Relaxed surfaces of SbTa14W2 (I4/mmm)

Miller indices refer to the conventional cell with roughly a = 3.3 Å, c = 56.1 Å. A slab's termination, or an adsorbate's site, needn't be the most stable one. Unless it was free, the lattice is the bulk crystal's, which may come from another functional.

A (001) slab (2 Sb, 28 Ta and 4 W atoms), relaxed in r2SCAN+rVV10:
34
Lattice="4.7235 0 0 0 4.7235 0 0 0 41.9397" pbc="T T F"
Sb 0 0 7.445
Ta 2.362 0 9.013
Ta 0 2.362 9.013
Ta 2.362 2.362 10.537
Ta 0 0 10.57
Ta 2.362 0 12.152
Ta 0 2.362 12.153
Ta 0 0 13.804
Ta 2.362 2.362 13.81
Ta 2.362 0 15.45
Ta 0 2.362 15.449
W 0 0 16.988
W 2.362 2.362 16.989
Ta 2.362 0 18.533
Ta 0 2.362 18.531
Ta 0 0 20.177
Ta 2.362 2.362 20.178
Ta 2.362 0 21.762
Ta 0 2.362 21.763
Ta 0 0 23.408
Ta 2.362 2.362 23.406
W 2.362 0 24.95
W 0 2.362 24.951
Ta 0 0 26.49
Ta 2.362 2.362 26.49
Ta 2.362 0 28.13
Ta 0 2.362 28.135
Ta 0 0 29.786
Ta 2.362 2.362 29.787
Ta 2.362 0 31.402
Ta 0 2.362 31.37
Ta 0 0 32.927
Ta 2.362 2.362 32.927
Sb 0 2.362 34.495
